Relaxed structures from a DFT study of SiH3SiH2 adsorbed on Si-terminated NiSi2(111)

They can include metastable forms and reference structures, such as a clean host or a free molecule. Learned potentials proposed many of the starting structures, and made any amorphous part.

A slab (H5Ni36Si74), relaxed in rev-vdW-DF2 with the first 54 atoms held:
115
Lattice="11.5344 0 0 -5.7672 9.9891 0 0 0 30" pbc="T T F"
Si 0 2.22 6
Si 3.845 2.22 6
Si 7.69 2.22 6
Si -1.922 5.55 6
Si 1.922 5.55 6
Si 5.767 5.55 6
Si -3.845 8.879 6
Si 0 8.879 6
Si 3.845 8.879 6
Ni 1.922 1.11 6.785
Ni 5.767 1.11 6.785
Ni 9.612 1.11 6.785
Ni 0 4.44 6.785
Ni 3.845 4.44 6.785
Ni 7.69 4.44 6.785
Ni -1.922 7.769 6.785
Ni 1.922 7.769 6.785
Ni 5.767 7.769 6.785
Si 0 0 7.57
Si 3.845 0 7.57
Si 7.69 0 7.57
Si -1.922 3.33 7.57
Si 1.922 3.33 7.57
Si 5.767 3.33 7.57
Si -3.845 6.659 7.57
Si 0 6.659 7.57
Si 3.845 6.659 7.57
Si 1.922 1.11 9.139
Si 5.767 1.11 9.139
Si 9.612 1.11 9.139
Si 0 4.44 9.139
Si 3.845 4.44 9.139
Si 7.69 4.44 9.139
Si -1.922 7.769 9.139
Si 1.922 7.769 9.139
Si 5.767 7.769 9.139
Ni 0 0 9.924
Ni 3.845 0 9.924
Ni 7.69 0 9.924
Ni -1.922 3.33 9.924
Ni 1.922 3.33 9.924
Ni 5.767 3.33 9.924
Ni -3.845 6.659 9.924
Ni 0 6.659 9.924
Ni 3.845 6.659 9.924
Si 0 2.22 10.709
Si 3.845 2.22 10.709
Si 7.69 2.22 10.709
Si -1.922 5.55 10.709
Si 1.922 5.55 10.709
Si 5.767 5.55 10.709
Si -3.845 8.879 10.709
Si 0 8.879 10.709
Si 3.845 8.879 10.709
Si -1.891 3.312 12.282
Si 1.952 3.308 12.272
Si 5.8 3.31 12.277
Si -3.811 6.641 12.277
Si 0.029 6.629 12.281
Si 3.87 6.645 12.262
Si -5.733 9.974 12.272
Si -1.88 9.964 12.272
Si 1.963 9.98 12.281
Ni 5.786 5.538 13.032
Ni 0.033 2.2 13.067
Ni 3.877 2.195 13.05
Ni 7.726 2.214 13.096
Ni -1.9 5.521 13.096
Ni 1.964 5.526 13.064
Ni 0.052 8.849 13.053
Ni -3.807 8.864 13.05
Ni 3.886 8.855 13.064
Si 1.959 1.089 13.842
Si 5.804 1.079 13.834
Si 9.655 1.084 13.844
Si 0.044 4.416 13.844
Si 3.886 4.41 13.847
Si 5.813 7.749 13.847
Si -1.878 7.753 13.834
Si 7.701 4.433 13.875
Si 1.975 7.739 13.86
Si 3.876 2.153 15.422
Si 1.994 5.502 15.448
Si 5.776 5.544 15.389
Si 0.096 8.824 15.433
Si 3.922 8.841 15.448
Si -3.771 8.885 15.422
Si 0.074 2.177 15.457
Si 7.75 2.195 15.487
Si -1.871 5.51 15.487
Ni 5.83 1.046 16.128
Ni 9.674 1.069 16.14
Ni 0.066 4.406 16.14
Ni -1.835 7.747 16.128
Ni 1.981 1.075 16.171
Ni 3.923 4.374 16.163
Ni 7.665 4.455 16.184
Ni 2.021 7.713 16.173
Ni 5.862 7.734 16.163
Si 5.789 3.213 16.898
Si -1.833 3.278 16.911
Si 1.985 3.297 16.907
Si 0.079 6.623 16.905
Si 3.944 6.602 16.912
Si -3.733 6.699 16.899
Si -1.853 9.949 16.888
Si 1.993 9.939 16.906
Si -5.708 9.952 16.907
Si 7.262 4.68 18.44
H 6.103 3.154 18.471
H -3.529 6.463 18.471
H 6.1 5.357 19.102
Si 9.191 3.576 19.206
H 8.91 2.329 19.984
H -1.41 4.455 19.978

A slab (H5Ni36Si74), relaxed in rev-vdW-DF2 with the first 54 atoms held:
115
Lattice="11.5344 0 0 -5.7672 9.9891 0 0 0 30" pbc="T T F"
Si 0 2.22 6
Si 3.845 2.22 6
Si 7.69 2.22 6
Si -1.922 5.55 6
Si 1.922 5.55 6
Si 5.767 5.55 6
Si -3.845 8.879 6
Si 0 8.879 6
Si 3.845 8.879 6
Ni 1.922 1.11 6.785
Ni 5.767 1.11 6.785
Ni 9.612 1.11 6.785
Ni 0 4.44 6.785
Ni 3.845 4.44 6.785
Ni 7.69 4.44 6.785
Ni -1.922 7.769 6.785
Ni 1.922 7.769 6.785
Ni 5.767 7.769 6.785
Si 0 0 7.57
Si 3.845 0 7.57
Si 7.69 0 7.57
Si -1.922 3.33 7.57
Si 1.922 3.33 7.57
Si 5.767 3.33 7.57
Si -3.845 6.659 7.57
Si 0 6.659 7.57
Si 3.845 6.659 7.57
Si 1.922 1.11 9.139
Si 5.767 1.11 9.139
Si 9.612 1.11 9.139
Si 0 4.44 9.139
Si 3.845 4.44 9.139
Si 7.69 4.44 9.139
Si -1.922 7.769 9.139
Si 1.922 7.769 9.139
Si 5.767 7.769 9.139
Ni 0 0 9.924
Ni 3.845 0 9.924
Ni 7.69 0 9.924
Ni -1.922 3.33 9.924
Ni 1.922 3.33 9.924
Ni 5.767 3.33 9.924
Ni -3.845 6.659 9.924
Ni 0 6.659 9.924
Ni 3.845 6.659 9.924
Si 0 2.22 10.709
Si 3.845 2.22 10.709
Si 7.69 2.22 10.709
Si -1.922 5.55 10.709
Si 1.922 5.55 10.709
Si 5.767 5.55 10.709
Si -3.845 8.879 10.709
Si 0 8.879 10.709
Si 3.845 8.879 10.709
Si -1.889 3.309 12.262
Si 1.958 3.31 12.274
Si 5.799 3.309 12.274
Si -3.811 6.642 12.274
Si 0.033 6.641 12.274
Si 3.878 6.64 12.276
Si -5.733 9.968 12.274
Si -1.889 9.969 12.277
Si 1.954 9.968 12.274
Ni 0.03 2.201 13.055
Ni 3.881 2.197 13.069
Ni 7.732 2.202 13.056
Ni -1.887 5.519 13.054
Ni 1.954 5.527 13.061
Ni 5.807 5.527 13.061
Ni -3.807 8.859 13.07
Ni 0.035 8.858 13.07
Ni 3.88 8.863 13.062
Si 1.954 1.091 13.835
Si 5.812 1.091 13.836
Si -1.884 7.738 13.832
Si 9.65 1.089 13.855
Si 0.037 4.416 13.853
Si 3.883 4.422 13.853
Si 7.729 4.416 13.854
Si 1.964 7.745 13.854
Si 5.802 7.745 13.854
Si 0.051 2.189 15.432
Si 7.748 2.188 15.433
Si -1.867 5.514 15.432
Si 1.973 5.518 15.445
Si 5.827 5.518 15.445
Si 3.901 8.853 15.447
Si 3.901 2.195 15.463
Si -3.793 8.845 15.465
Si 0.06 8.845 15.464
Ni 1.964 1.088 16.122
Ni 5.837 1.087 16.123
Ni -1.866 7.719 16.117
Ni 9.667 1.08 16.165
Ni 0.053 4.406 16.162
Ni 3.901 4.418 16.162
Ni 7.747 4.406 16.162
Ni 1.985 7.735 16.161
Ni 5.817 7.735 16.163
Si -1.868 3.299 16.869
Si 1.974 3.291 16.888
Si 5.824 3.29 16.889
Si -3.78 6.631 16.895
Si 0.045 6.63 16.893
Si 3.9 6.629 16.879
Si -5.703 9.966 16.897
Si -1.867 9.96 16.88
Si 1.968 9.965 16.896
Si -1.881 9.82 19.222
H -3.106 9.043 19.608
H -0.667 9.03 19.619
H 2.692 2.711 19.928
H 5.122 2.685 19.954
Si 3.895 1.912 20.314
H 3.877 1.696 21.793

A slab (H5Ni36Si74), relaxed in rev-vdW-DF2 with the first 54 atoms held:
115
Lattice="11.5344 0 0 -5.7672 9.9891 0 0 0 30" pbc="T T F"
Si 0 2.22 6
Si 3.845 2.22 6
Si 7.69 2.22 6
Si -1.922 5.55 6
Si 1.922 5.55 6
Si 5.767 5.55 6
Si -3.845 8.879 6
Si 0 8.879 6
Si 3.845 8.879 6
Ni 1.922 1.11 6.785
Ni 5.767 1.11 6.785
Ni 9.612 1.11 6.785
Ni 0 4.44 6.785
Ni 3.845 4.44 6.785
Ni 7.69 4.44 6.785
Ni -1.922 7.769 6.785
Ni 1.922 7.769 6.785
Ni 5.767 7.769 6.785
Si 0 0 7.57
Si 3.845 0 7.57
Si 7.69 0 7.57
Si -1.922 3.33 7.57
Si 1.922 3.33 7.57
Si 5.767 3.33 7.57
Si -3.845 6.659 7.57
Si 0 6.659 7.57
Si 3.845 6.659 7.57
Si 1.922 1.11 9.139
Si 5.767 1.11 9.139
Si 9.612 1.11 9.139
Si 0 4.44 9.139
Si 3.845 4.44 9.139
Si 7.69 4.44 9.139
Si -1.922 7.769 9.139
Si 1.922 7.769 9.139
Si 5.767 7.769 9.139
Ni 0 0 9.924
Ni 3.845 0 9.924
Ni 7.69 0 9.924
Ni -1.922 3.33 9.924
Ni 1.922 3.33 9.924
Ni 5.767 3.33 9.924
Ni -3.845 6.659 9.924
Ni 0 6.659 9.924
Ni 3.845 6.659 9.924
Si 0 2.22 10.709
Si 3.845 2.22 10.709
Si 7.69 2.22 10.709
Si -1.922 5.55 10.709
Si 1.922 5.55 10.709
Si 5.767 5.55 10.709
Si -3.845 8.879 10.709
Si 0 8.879 10.709
Si 3.845 8.879 10.709
Si -1.889 3.312 12.274
Si 1.955 3.31 12.276
Si 5.8 3.312 12.274
Si -3.812 6.64 12.277
Si 0.031 6.64 12.274
Si 3.878 6.639 12.274
Si -5.732 9.97 12.274
Si -1.891 9.969 12.274
Si 1.956 9.97 12.262
Ni 0.031 2.197 13.063
Ni 3.883 2.196 13.061
Ni 7.725 2.192 13.056
Ni -1.888 5.529 13.07
Ni 1.957 5.533 13.061
Ni 5.804 5.529 13.069
Ni -3.809 8.857 13.07
Ni 0.043 8.863 13.055
Ni 3.875 8.862 13.055
Si 7.728 4.41 13.836
Si -1.877 7.751 13.833
Si 5.798 7.751 13.835
Si 1.96 1.092 13.854
Si 5.806 1.088 13.854
Si 9.648 1.087 13.855
Si 0.041 4.415 13.854
Si 3.878 4.415 13.853
Si 1.96 7.749 13.854
Si 0.05 2.184 15.448
Si 3.901 2.183 15.445
Si 7.745 2.184 15.433
Si 1.975 5.521 15.445
Si 0.057 8.848 15.432
Si 3.896 8.85 15.432
Si -1.864 5.514 15.463
Si 5.816 5.513 15.463
Si -3.791 8.851 15.465
Ni 7.743 4.39 16.123
Ni -1.852 7.745 16.117
Ni 5.805 7.744 16.122
Ni 1.976 1.083 16.163
Ni 5.824 1.076 16.162
Ni 9.664 1.076 16.165
Ni 0.06 4.402 16.162
Ni 3.892 4.402 16.162
Ni 1.977 7.74 16.163
Si -1.88 3.302 16.896
Si 1.976 3.297 16.879
Si 5.829 3.299 16.888
Si -3.793 6.625 16.881
Si 0.047 6.634 16.894
Si 3.903 6.634 16.888
Si -5.716 9.945 16.898
Si -1.866 9.946 16.895
Si 1.976 9.957 16.869
Si -3.689 6.708 19.223
H -2.396 6.06 19.627
H -3.638 8.158 19.609
H 6.005 4.198 19.948
H 4.753 6.28 19.913
Si 6.049 5.649 20.306
H 6.218 5.778 21.785

A slab (H5Ni36Si74), relaxed in rev-vdW-DF2 with the first 54 atoms held:
115
Lattice="11.5344 0 0 -5.7672 9.9891 0 0 0 30" pbc="T T F"
Si 0 2.22 6
Si 3.845 2.22 6
Si 7.69 2.22 6
Si -1.922 5.55 6
Si 1.922 5.55 6
Si 5.767 5.55 6
Si -3.845 8.879 6
Si 0 8.879 6
Si 3.845 8.879 6
Ni 1.922 1.11 6.785
Ni 5.767 1.11 6.785
Ni 9.612 1.11 6.785
Ni 0 4.44 6.785
Ni 3.845 4.44 6.785
Ni 7.69 4.44 6.785
Ni -1.922 7.769 6.785
Ni 1.922 7.769 6.785
Ni 5.767 7.769 6.785
Si 0 0 7.57
Si 3.845 0 7.57
Si 7.69 0 7.57
Si -1.922 3.33 7.57
Si 1.922 3.33 7.57
Si 5.767 3.33 7.57
Si -3.845 6.659 7.57
Si 0 6.659 7.57
Si 3.845 6.659 7.57
Si 1.922 1.11 9.139
Si 5.767 1.11 9.139
Si 9.612 1.11 9.139
Si 0 4.44 9.139
Si 3.845 4.44 9.139
Si 7.69 4.44 9.139
Si -1.922 7.769 9.139
Si 1.922 7.769 9.139
Si 5.767 7.769 9.139
Ni 0 0 9.924
Ni 3.845 0 9.924
Ni 7.69 0 9.924
Ni -1.922 3.33 9.924
Ni 1.922 3.33 9.924
Ni 5.767 3.33 9.924
Ni -3.845 6.659 9.924
Ni 0 6.659 9.924
Ni 3.845 6.659 9.924
Si 0 2.22 10.709
Si 3.845 2.22 10.709
Si 7.69 2.22 10.709
Si -1.922 5.55 10.709
Si 1.922 5.55 10.709
Si 5.767 5.55 10.709
Si -3.845 8.879 10.709
Si 0 8.879 10.709
Si 3.845 8.879 10.709
Si -1.891 3.309 12.274
Si 1.956 3.309 12.262
Si 5.802 3.31 12.274
Si -3.811 6.64 12.276
Si 0.033 6.642 12.274
Si 3.878 6.641 12.274
Si -5.735 9.968 12.274
Si -1.888 9.968 12.274
Si 1.956 9.969 12.277
Ni 0.042 2.202 13.056
Ni 3.875 2.201 13.055
Ni 7.726 2.197 13.069
Ni -1.882 5.527 13.06
Ni 1.957 5.519 13.054
Ni 5.798 5.527 13.061
Ni -3.809 8.863 13.062
Ni 0.038 8.859 13.07
Ni 3.88 8.858 13.07
Si 5.799 1.091 13.834
Si 9.656 1.091 13.837
Si 1.961 7.738 13.832
Si 1.96 1.089 13.855
Si 0.039 4.416 13.854
Si 3.881 4.416 13.853
Si 7.728 4.422 13.852
Si -1.888 7.745 13.854
Si 5.809 7.745 13.854
Si 0.058 2.188 15.433
Si 3.896 2.189 15.432
Si -1.862 5.518 15.445
Si 1.978 5.514 15.432
Si 5.818 5.517 15.445
Si -3.788 8.852 15.447
Si 7.745 2.195 15.463
Si 0.053 8.845 15.465
Si 3.905 8.845 15.463
Ni 5.808 1.089 16.12
Ni 9.68 1.087 16.125
Ni 1.979 7.719 16.117
Ni 1.977 1.08 16.165
Ni 0.058 4.405 16.162
Ni 3.898 4.406 16.162
Ni 7.746 4.417 16.161
Ni -1.872 7.735 16.163
Ni 5.83 7.735 16.161
Si -1.865 3.289 16.889
Si 1.977 3.298 16.869
Si 5.819 3.291 16.888
Si -3.789 6.629 16.879
Si 0.065 6.63 16.895
Si 3.89 6.63 16.893
Si -5.722 9.965 16.896
Si -1.859 9.966 16.897
Si 1.977 9.96 16.881
Si 1.943 9.82 19.223
H 0.741 9.001 19.595
H 3.178 9.073 19.634
H 8.756 2.782 19.87
H 6.336 2.606 20.004
Si 7.623 1.913 20.311
H 7.721 1.706 21.788

A slab (H5Ni36Si74), relaxed in rev-vdW-DF2 with the first 54 atoms held:
115
Lattice="11.5344 0 0 -5.7672 9.9891 0 0 0 30" pbc="T T F"
Si 0 2.22 6
Si 3.845 2.22 6
Si 7.69 2.22 6
Si -1.922 5.55 6
Si 1.922 5.55 6
Si 5.767 5.55 6
Si -3.845 8.879 6
Si 0 8.879 6
Si 3.845 8.879 6
Ni 1.922 1.11 6.785
Ni 5.767 1.11 6.785
Ni 9.612 1.11 6.785
Ni 0 4.44 6.785
Ni 3.845 4.44 6.785
Ni 7.69 4.44 6.785
Ni -1.922 7.769 6.785
Ni 1.922 7.769 6.785
Ni 5.767 7.769 6.785
Si 0 0 7.57
Si 3.845 0 7.57
Si 7.69 0 7.57
Si -1.922 3.33 7.57
Si 1.922 3.33 7.57
Si 5.767 3.33 7.57
Si -3.845 6.659 7.57
Si 0 6.659 7.57
Si 3.845 6.659 7.57
Si 1.922 1.11 9.139
Si 5.767 1.11 9.139
Si 9.612 1.11 9.139
Si 0 4.44 9.139
Si 3.845 4.44 9.139
Si 7.69 4.44 9.139
Si -1.922 7.769 9.139
Si 1.922 7.769 9.139
Si 5.767 7.769 9.139
Ni 0 0 9.924
Ni 3.845 0 9.924
Ni 7.69 0 9.924
Ni -1.922 3.33 9.924
Ni 1.922 3.33 9.924
Ni 5.767 3.33 9.924
Ni -3.845 6.659 9.924
Ni 0 6.659 9.924
Ni 3.845 6.659 9.924
Si 0 2.22 10.709
Si 3.845 2.22 10.709
Si 7.69 2.22 10.709
Si -1.922 5.55 10.709
Si 1.922 5.55 10.709
Si 5.767 5.55 10.709
Si -3.845 8.879 10.709
Si 0 8.879 10.709
Si 3.845 8.879 10.709
Si -1.893 3.309 12.276
Si 1.96 3.309 12.277
Si 5.8 3.308 12.271
Si -3.813 6.637 12.266
Si 0.034 6.644 12.274
Si 3.875 6.638 12.268
Si -5.737 9.973 12.267
Si -1.89 9.971 12.271
Si 1.954 9.971 12.271
Ni -3.817 8.856 13.049
Ni 0.035 2.201 13.065
Ni 3.888 2.195 13.077
Ni 7.719 2.195 13.078
Ni -1.886 5.531 13.06
Ni 1.957 5.529 13.069
Ni 5.8 5.529 13.057
Ni 0.036 8.867 13.072
Ni 3.881 8.856 13.057
Si 1.961 1.085 13.846
Si 9.65 1.086 13.848
Si 7.727 4.42 13.843
Si 5.804 7.744 13.845
Si -1.888 7.75 13.841
Si 5.805 1.087 13.895
Si 0.037 4.419 13.857
Si 3.884 4.418 13.855
Si 1.961 7.75 13.851
Si 0.057 2.191 15.445
Si -1.863 5.521 15.438
Si 5.821 5.526 15.429
Si -3.812 8.837 15.414
Si 0.055 8.847 15.445
Si 3.916 8.841 15.426
Si 3.908 2.188 15.457
Si 7.733 2.186 15.457
Si 1.978 5.519 15.454
Ni 1.977 1.075 16.146
Ni 9.664 1.078 16.149
Ni 7.745 4.409 16.14
Ni -1.871 7.741 16.14
Ni 0.059 4.412 16.161
Ni 3.904 4.404 16.159
Ni 1.979 7.747 16.155
Ni 5.822 7.734 16.158
Ni 5.819 1.07 16.271
Si -1.858 3.307 16.887
Si 1.975 3.297 16.91
Si 5.83 3.347 16.92
Si -3.787 6.626 16.881
Si 0.052 6.63 16.91
Si 3.898 6.628 16.886
Si -1.921 9.928 16.869
Si 2.019 9.94 16.892
Si -5.715 9.959 16.888
Si 5.767 0.944 18.647
H -0.151 9.499 19.108
H 4.542 1.656 19.173
H 8.346 2.846 19.319
Si 7.576 1.74 19.965
H 8.513 0.615 20.265
H 6.994 2.246 21.247
